Relaxed structures: amorphous Nb64Te36 oxide

A learned potential made each cell by melting and quenching, and DFT then relaxed it at 0 K.

A cell of the glass, with its volume free (Nb20O72Te11), relaxed in r2SCAN+rVV10:
103
Lattice="11.7797 0 0 0 11.7797 0 0 0 11.7797" pbc="T T T"
O 10.33 3.38 0.028
O 9.476 6.042 0.011
O 5.834 1.083 0.259
O 8.562 1.328 0.27
O 7.229 4.054 0.534
O 4.496 5.098 0.79
O 2.353 11.739 0.893
Nb 7.149 2.146 1.13
O 6.233 7.054 1.063
O 7.279 10.732 1.171
Nb 10.299 1.532 1.291
Nb 9.38 4.7 1.438
O 4.682 10.353 1.429
Nb 6.049 5.158 1.67
O 10.624 7.873 1.708
O 8.933 2.92 2.132
O 9.758 0.167 2.35
O 5.941 3.322 2.526
O 10.81 4.896 2.471
O 8.079 5.663 2.475
Nb 3.403 11.041 2.453
O 11.553 2.317 2.572
O 3.816 1.145 2.769
O 6.881 1.078 2.761
O 1.947 9.821 2.906
O 8.905 9.474 2.997
Nb 7.773 11.051 3.096
O 2.908 7.27 3.167
O 1.514 4.718 3.476
O 5.859 5.754 3.576
Nb 10.292 8.375 3.57
Nb 5.018 2.14 3.774
Te 3.29 5.333 3.765
Nb 0.001 3.654 3.985
O 0.382 7.865 3.984
O 6.467 10.333 4.05
O 9.332 7.029 4.319
Te 2.093 8.529 4.315
O 3.968 10.73 4.309
Nb 7.588 6.091 4.382
O 3.962 3.458 4.491
O 8.638 0.049 4.726
Te 10.45 0.522 4.758
O 10.121 2.403 4.91
O 10.576 9.732 4.978
O 10.796 4.765 5.143
O 5.48 1.143 5.233
O 8.043 4.617 5.306
O 0.999 2.826 5.353
O 3.012 5.973 5.527
O 6.935 7.487 5.475
Te 5.15 10.94 5.811
O 4.78 8.965 6.19
Nb 9.634 3.888 6.445
O 1.141 10.069 6.4
O 10.582 0.04 6.598
O 3.607 11.478 6.816
O 11.168 7.886 6.877
Nb 11.037 9.882 6.858
Nb 5.919 7.779 7.072
O 8.326 2.703 7.208
Nb 1.216 2.865 7.332
O 2.884 3.849 7.269
O 11.032 2.997 7.426
O 0.783 5.161 7.365
Nb 2.881 5.743 7.532
O 1.572 1.147 7.589
O 6.975 5.99 7.585
O 9.616 5.287 7.738
O 4.512 6.684 7.73
O 9.343 9.71 7.908
Nb 2.142 10.835 7.915
O 1.763 7.277 8.003
Te 11.729 6.661 8.206
O 6.812 8.802 8.309
Te 8.06 1.268 8.469
O 0.13 10.388 8.625
O 3.007 9.569 8.685
Nb 7.97 5.916 9.068
O 8.965 7.464 9.234
O 6.713 1.982 9.394
O 9.687 1.776 9.548
O 1.261 3.116 9.455
O 3.103 5.303 9.488
Nb 8.427 9.446 9.502
Te 10.269 3.547 9.9
O 8.496 4.228 9.869
O 7.206 10.89 10.047
O 1.728 11.727 9.96
O 9.743 10.847 10.077
O 6.485 6.374 10.256
Nb 11.514 11.071 10.491
O 0.548 5.589 10.57
O 4.29 11.26 10.647
Te 1.95 4.408 10.669
O 5.912 8.993 11.029
Te 3.013 0.735 11.094
Te 5.206 7.297 11.292
O 8.957 8.787 11.331
O 11.753 9.655 11.528
Te 10.488 7.707 11.629
Nb 6.076 10.914 11.577
O 11.431 0.808 11.713

A cell of the glass, with its volume free (Nb20O72Te11), relaxed in r2SCAN+rVV10:
103
Lattice="11.6154 0 0 0 11.6154 0 0 0 11.6154" pbc="T T T"
O 3.903 2.221 0.227
O 10.791 5.935 0.218
Nb 8.771 6.622 0.189
O 8.337 4.736 0.343
Nb 11.056 11.12 0.335
O 1.128 3.475 0.432
O 11.54 1.262 0.706
O 5.507 9.797 0.652
O 7.06 2.238 0.892
O 4.564 7.357 1.163
O 9.721 7.901 1.229
Nb 5.31 3.02 1.265
O 7.267 6.876 1.422
Te 0.254 6.931 1.515
Te 1.967 2.489 1.769
O 1.808 5.887 1.818
O 5.653 4.757 1.949
O 3.362 3.763 2.149
O 8.049 9.829 2.096
O 10.826 10.329 2.08
Nb 6.137 9.979 2.425
Nb 5.746 6.539 2.513
O 5.071 1.845 2.679
O 10.828 5.72 2.722
Te 9.575 9.218 2.997
O 10.361 2.788 3.124
O 4.327 10.708 3.117
O 1.177 3.53 3.209
Te 8.83 1.65 3.266
O 7.627 3.094 3.324
O 5.998 8.436 3.362
Nb 2.575 5.195 3.457
O 4.014 6.405 3.516
O 6.694 11.575 3.477
Nb 11.064 4.368 4.032
Nb 4.939 0.513 4.086
O 6.73 5.809 4.139
O 9.47 10.728 4.254
O 1.106 5.717 4.46
O 9.3 4.638 4.776
O 3.501 1.658 4.905
Nb 7.43 4.289 4.87
O 8.849 1.612 5.134
O 3.431 4.4 5.139
O 5.831 2.971 5.208
O 9.786 7.837 5.436
O 0.022 3.667 5.756
O 5.22 11.405 5.819
O 11.304 0.887 5.959
Te 4.158 2.982 6.107
Nb 9.644 11.396 6.052
Te 4.975 6.683 6.394
O 0.729 8.072 6.548
O 7.268 4.688 6.705
O 3.297 7.513 6.675
O 7.87 10.919 6.68
O 10.615 10.034 6.784
Nb 10.955 2.413 7.03
Te 1.556 6.487 7.07
Nb 10.32 8.031 7.075
Te 2.733 10.89 7.219
O 5.963 7.916 7.387
O 8.576 6.832 7.518
Nb 6.136 11.042 7.537
O 9.692 3.829 7.579
O 4.639 5.262 7.623
O 9.53 1.114 7.735
O 11.17 6.245 7.829
O 2.888 1.015 7.903
O 4.297 10.242 7.983
Nb 8.487 5.031 8.215
O 6.046 0.992 8.286
O 9.029 8.985 8.325
O 0.35 2.431 8.522
O 1.719 10.09 8.608
Nb 7.484 8.092 8.765
O 1.793 6.924 8.932
O 6.659 9.794 9.002
O 3.958 3.284 9.236
O 6.759 6.083 9.155
O 7.523 3.716 9.271
O 11.287 8.303 9.436
Te 9.165 0.005 9.451
Nb 5.273 4.885 9.544
O 9.525 5.857 9.825
Te 3.672 1.537 9.884
O 0.516 4.454 9.895
Nb 11.518 6.153 9.881
O 10.927 0.561 10.028
Nb 1.373 8.803 9.98
O 8.136 1.28 10.323
O 1.884 1.484 10.405
O 4.347 6.124 10.396
Nb 0.138 2.527 10.55
O 7.95 7.839 10.621
O 9.977 3.013 10.832
O 3.252 8.858 10.753
Nb 7.958 3.112 11.038
O 5.888 3.831 11.061
O 1.086 7.184 11.227
Te 4.931 8.215 11.152
O 0.845 10.033 11.343
O 9.392 10.675 11.305

A cell of the glass, with its volume free (Nb20O72Te11), relaxed in r2SCAN+rVV10:
103
Lattice="11.4529 0 0 0 11.4529 0 0 0 11.4529" pbc="T T T"
O 8.841 9.151 0.11
O 7.169 0.57 0.195
O 10.174 5.577 0.382
O 9.158 2.824 0.508
Nb 3.035 5.706 0.511
Nb 1.796 8.828 0.488
O 11.157 9.008 0.626
O 5.074 6.339 0.707
O 2.344 1.676 0.941
O 1.506 4.521 0.95
O 1.292 6.937 0.91
O 6.313 8.839 0.946
O 9.964 0.146 0.991
O 4.851 0.337 1.18
O 3.61 9.239 1.235
O 3.918 4.065 1.358
Nb 4.137 2.271 1.488
Nb 0.012 5.433 1.645
Nb 9.555 9.823 1.692
O 7.994 4.577 1.893
Nb 6.468 0.475 2.13
O 3.188 6.289 2.393
O 1.439 9.326 2.376
O 7.934 10.514 2.373
O 5.814 2.225 2.496
O 8.547 8.065 2.54
O 8.228 1.525 2.616
O 10.722 3.887 2.556
Nb 8.915 3.223 2.741
Nb 6.774 8.76 2.882
Te 3.158 9.999 2.93
O 10.985 6.693 3.071
O 5.766 7.245 3.151
O 5.636 10.405 3.161
O 3.482 1.645 3.301
O 10.403 9.435 3.475
Nb 4.105 6.591 3.969
O 1.128 0.573 4.085
O 3.53 8.564 4.066
Te 9.932 7.744 4.218
O 4.587 4.786 4.34
O 8.481 3.548 4.547
O 7.163 8.954 4.83
Nb 2.757 1.437 4.934
O 10.288 1.685 5.109
O 2.179 3.231 5.2
O 7.12 1.252 5.391
O 2.774 6.11 5.407
O 0.062 7.849 5.41
Te 11.397 0.198 5.512
O 5.222 7.25 5.717
O 3.312 11.212 5.699
Nb 3.442 4.465 5.903
Nb 8.636 2.339 6.017
O 4.435 2.175 6.092
Te 5.787 9.17 6.117
O 7.72 5.757 6.442
O 1.276 1.01 6.637
O 9.349 9.375 6.733
Nb 5.949 1.353 6.92
O 1.153 9.86 6.884
O 6.832 10.828 6.95
O 5.05 4.747 6.968
O 9.59 3.636 7.085
Te 0.055 8.34 7.235
O 7.111 2.837 7.257
Nb 6.1 6.265 7.278
O 9.152 0.728 7.355
O 6.626 8.261 7.54
O 1.532 7.167 7.569
Nb 2.761 10.977 7.604
O 2.547 4.338 7.697
O 4.538 0.186 7.895
Nb 8.564 10.514 7.884
Nb 8.807 5.127 7.959
O 10.07 6.365 8.01
O 4.349 6.841 8.444
O 3.196 9.317 8.453
O 7.001 5.717 8.86
O 6.494 1.366 9.041
Te 1.198 4.267 8.976
Nb 2.778 7.512 8.993
O 2.177 0.466 9.097
O 10.051 10.046 9.319
O 7.359 10.301 9.534
O 9.053 4.315 9.749
Te 5.193 3.569 9.815
O 1.786 5.798 9.941
O 2.007 2.945 9.98
O 0.935 8.525 10.013
Te 5.982 11.406 10.186
O 4.006 4.864 10.4
Te 10.377 8.484 10.37
O 11.224 1.57 10.648
Nb 1.572 1.075 10.819
O 4.635 2.152 10.936
O 3.203 7.634 10.917
Te 9.36 1.224 11.009
O 6.602 3.936 11.036
Te 5.988 7.522 11.101
O 7.66 6.582 11.35
Nb 8.273 4.794 11.391
O 1.6 10.739 11.377

A cell of the glass, with its volume free (Nb18O67Te11), relaxed in r2SCAN+rVV10:
96
Lattice="11.3009 0 0 0 11.3009 0 0 0 11.3009" pbc="T T T"
O 6.312 0.31 0.332
Nb 5.687 6 0.698
O 5.912 8.861 0.849
O 5.747 4.282 0.949
Nb 2.337 6.989 0.936
O 9.927 6.934 1.108
O 1.748 2.496 1.427
O 4.081 1.078 1.502
Te 2.351 0.452 1.645
O 0.074 4.378 1.622
O 3.986 6.625 1.661
Nb 6.011 0.968 2.103
O 7.786 1.724 2.291
O 6.62 6.695 2.296
O 1.067 6.791 2.27
O 10.695 1.797 2.532
Nb 6.593 8.701 2.612
Nb 10.557 6.076 2.737
O 3.031 10.15 2.71
O 8.917 4.917 2.768
O 8.362 8.8 2.831
O 6.141 10.652 2.89
Te 0.873 2.804 3.122
O 9.268 10.961 3.075
Te 7.16 4.911 3.434
O 0.418 9.632 3.432
O 1.874 1.065 3.451
O 5.438 2.163 3.6
Te 9.089 1.42 3.716
O 10.16 7.494 3.801
O 5.522 8.282 4.109
O 2.729 7.995 4.157
Nb 9.829 9.433 4.199
Te 2.065 9.772 4.288
O 10.993 5.048 4.504
O 7.568 6.279 4.686
O 7.438 0.773 4.945
O 7.358 3.559 4.923
O 4.619 5.594 4.94
O 2.143 4.142 5.117
O 10.274 0.044 5.255
Nb 6.167 2.092 5.343
Nb 4.269 7.532 5.261
O 8.395 9.467 5.422
O 0.281 2.417 5.556
O 4.751 0.533 5.671
O 10.908 8.859 5.949
Nb 0.326 4.545 6.19
Nb 3.597 4.552 6.16
O 4.695 3.103 6.339
O 4.105 9.04 6.282
O 2.776 6.639 6.442
Te 0.23 0.793 6.515
Te 7.539 5.82 6.625
O 5.936 7.022 6.742
O 8.904 7.027 6.918
Te 8.213 10.651 6.962
O 0.229 6.332 7.066
O 6.445 9.956 7.128
Nb 4.702 10.766 7.105
O 7.057 2.024 7.26
O 10.325 3.877 7.33
O 1.925 4.434 7.504
Nb 10.555 8.018 7.577
O 10.096 1.16 7.697
O 2.887 10.71 7.874
O 9.265 9.451 7.999
O 4.101 5.392 8.091
O 1.008 1.945 8.281
Te 2.332 6.245 8.267
O 5.086 0.792 8.417
O 0.931 8.774 8.562
O 6.93 5.646 8.654
O 3.565 8.009 8.671
Nb 5.582 6.868 8.8
Nb 10.351 2.716 9.007
Te 6.687 1.806 9.077
Te 2.657 1.592 9.152
O 7.392 0.029 9.294
O 6.489 8.401 9.302
O 8.597 2.593 9.426
O 9.96 7.336 9.438
Nb 2.52 9.456 9.394
O 11.125 4.437 9.766
O 4.561 10.002 10.032
O 2.116 0.084 10.208
O 2.421 3.019 10.369
O 4.678 6.408 10.408
Nb 6.327 9.979 10.547
O 11.108 2.178 10.694
Nb 8.898 7.51 10.933
O 7.399 6.397 11.08
O 2.227 8.571 11.148
O 8.273 9.217 11.059
Nb 0.795 3.773 11.227
O 1.889 5.547 11.204

A cell of the glass, with its volume free (Nb20O72Te11), relaxed in r2SCAN+rVV10:
103
Lattice="11.529 0 0 0 11.529 0 0 0 11.529" pbc="T T T"
O 7.001 1.89 0.095
O 9.596 3.067 0.095
Te 10.178 8.059 0.062
O 9.272 0.401 0.411
O 4.515 5.44 0.419
O 9.223 5.861 0.573
Te 5.713 0.616 0.729
O 3.881 10.469 0.814
O 2.571 7.124 0.887
Nb 8.623 1.87 1.283
O 4.571 2.058 1.277
O 0.274 6.086 1.387
Nb 2.623 9.227 1.563
Te 10.257 4.823 1.717
O 0.614 8.678 1.866
Nb 4.27 6.229 2.14
O 4.279 8.182 2.138
O 8.362 3.874 2.356
O 7.18 1.113 2.456
O 6.023 6.002 2.545
O 1.943 2.036 2.572
O 3.239 4.632 2.743
O 2.12 10.743 2.659
O 8.511 10.089 2.83
O 9.587 1.331 2.93
Nb 3.761 2.615 2.938
Te 0.813 0.542 3.045
O 10.123 6.156 3.117
Nb 0.39 7.29 3.13
O 5.585 3.514 3.33
Nb 7.08 4.547 3.564
Nb 8.334 0.058 3.726
O 4.31 1 3.716
O 2.085 8.269 3.759
Te 5.991 8.987 3.76
O 1.246 5.823 4.036
O 7.822 6.241 4.292
O 4.004 6.465 4.281
O 4.26 9.713 4.277
O 6.459 10.755 4.258
O 10.818 8.007 4.496
O 3.29 3.21 4.788
O 0.906 0.643 4.854
Nb 2.797 5.099 4.874
Nb 9.446 6.747 5.098
O 7.033 1.257 5.217
O 7.558 3.852 5.239
Nb 5.163 0.489 5.388
Te 3.115 8.483 5.354
O 9.227 10.968 5.393
O 6.17 8.223 5.453
O 1.928 9.845 5.916
O 1.371 3.989 6.021
O 10.277 5.402 5.962
O 3.232 0.894 6.136
O 5.208 2.165 6.382
O 8.578 7.755 6.437
O 9.245 2.027 6.464
O 2.34 6.481 6.493
O 3.977 4.647 6.638
Te 7.382 2.522 6.679
O 5.183 10.749 6.738
Nb 1.701 11.479 6.941
Nb 9.519 0.199 7.046
Nb 3.296 2.773 6.964
O 11.392 0.08 7.262
Nb 6.828 7.762 7.288
Te 0.42 4.926 7.369
O 4.926 7.235 7.526
O 7.592 0.558 7.684
O 1.742 1.853 7.855
O 10.963 3.421 7.913
Nb 3.561 6.055 8.063
O 6.861 9.334 8.186
O 2.09 4.393 8.431
O 7.441 6.391 8.442
O 9.348 10.336 8.383
O 2.362 10.799 8.505
O 4.002 2.577 8.636
Te 5.994 11.03 8.682
O 8.324 3.808 9.212
O 4.801 5.15 9.226
O 9.775 1.23 9.365
O 2.579 6.863 9.512
O 4.6 9.795 9.512
Nb 10.083 3.209 9.648
Nb 2.118 2.545 9.769
O 10.277 5.143 9.891
Nb 8.359 5.667 10.005
Nb 9.196 11.08 10.118
O 8.944 7.606 10.246
O 7.344 10.836 10.267
O 0.457 3.065 10.366
Nb 3.212 10.711 10.419
O 4.761 0.604 10.601
O 2.186 0.845 10.553
O 0.213 7.501 10.596
Te 5.137 4.1 10.747
O 3.163 3.624 10.892
O 10.404 9.799 10.856
O 6.893 5.214 11.007
Te 1.546 6.207 11.087
O 2.029 9.459 11.246

A cell of the glass, with its volume free (Nb20O72Te11), relaxed in r2SCAN+rVV10:
103
Lattice="11.4933 0 0 0 11.4933 0 0 0 11.4933" pbc="T T T"
O 3.147 9.647 0.111
O 8.348 7.866 0.163
Te 7.846 1.637 0.418
O 3.092 6.189 0.444
O 8.367 4.561 0.503
Nb 10.335 4.048 0.6
O 10.534 6.165 0.598
O 9.847 2.251 0.685
Nb 2.624 4.38 0.802
Nb 6.662 8.361 0.869
O 0.84 4.008 0.973
Nb 1.234 9.31 0.972
O 3.638 2.805 1.262
O 10.867 8.821 1.403
O 5.403 7.025 1.458
O 6.448 9.992 1.65
O 7.897 0.555 1.957
O 6.22 3.123 2.123
Nb 3.657 6.886 2.232
O 2.253 8.141 2.181
O 0.968 10.711 2.455
O 4.918 0.526 2.624
O 10.188 4.349 2.625
O 3.127 5.153 2.703
Te 8.796 6.495 2.778
O 7.513 7.877 2.77
Te 3.054 0.804 2.89
Te 10.772 11.367 2.969
O 11.307 1.641 3.191
Nb 6.557 11.265 3.215
O 7.582 5.243 3.476
Nb 6.809 3.45 3.707
O 8.584 2.607 3.906
O 4.443 7.602 3.926
Nb 10.509 3.314 4.145
O 3.117 10.74 4.09
O 2.986 1.918 4.35
O 5.942 9.869 4.291
O 6.481 1.502 4.382
O 0.859 3.801 4.379
O 8.275 11.262 4.442
O 9.55 7.028 4.457
O 11.174 10.877 4.755
O 5.481 4.156 4.953
Te 5.947 7.97 5.018
Te 2.584 4.013 5.089
O 9.875 4.52 5.402
Nb 8.121 1.276 5.553
O 10.036 1.806 5.606
O 2.145 5.875 5.609
Te 10.003 9.464 5.78
Te 2.559 10.688 5.915
O 2.84 8.846 6.009
O 7.508 5.865 6.168
O 0.207 8.808 6.215
Nb 9.31 6.258 6.266
O 5.05 6.628 6.311
O 7.512 3.112 6.369
Nb 1.53 7.374 6.587
O 4.193 11.236 6.634
O 2.014 3.088 6.662
Nb 5.758 4.953 6.652
O 5.798 9.009 6.732
O 6.815 0.471 6.765
O 11.3 6.201 6.928
O 9.213 8.012 6.942
O 9.922 10.702 7.21
Te 11.06 1.455 7.452
O 4.13 4.342 7.468
Nb 5.83 10.624 7.605
O 9.015 1.443 7.827
O 10.622 3.282 7.871
Nb 8.499 3.409 7.951
O 9.222 5.205 8.054
O 2.027 7.323 8.231
O 6.721 4.499 8.314
Nb 2.817 3.336 8.49
O 7.505 10.275 8.61
Nb 11.234 5.293 8.711
O 1.556 1.852 8.802
O 1.506 4.765 8.781
O 2.192 10.357 9.021
O 4.301 2.211 9.074
O 10.978 0.491 9.213
Nb 9.18 10.832 9.213
O 4.823 10.512 9.252
O 10.772 6.826 9.589
O 8.072 3.19 9.808
Nb 1.481 0.218 9.978
Te 3.844 9.026 9.982
O 9.861 9.381 9.984
O 10.671 4.245 10.274
O 3.005 3.785 10.498
Te 7.142 4.79 10.492
O 8.524 0.298 10.731
O 5.578 8.576 10.803
O 2.944 0.913 10.977
Nb 4.429 2.149 10.997
O 5.671 3.842 11.044
O 0.847 8.219 11.021
O 5.885 1.078 11.326
Nb 10.397 7.785 11.288
O 0.631 10.924 11.423
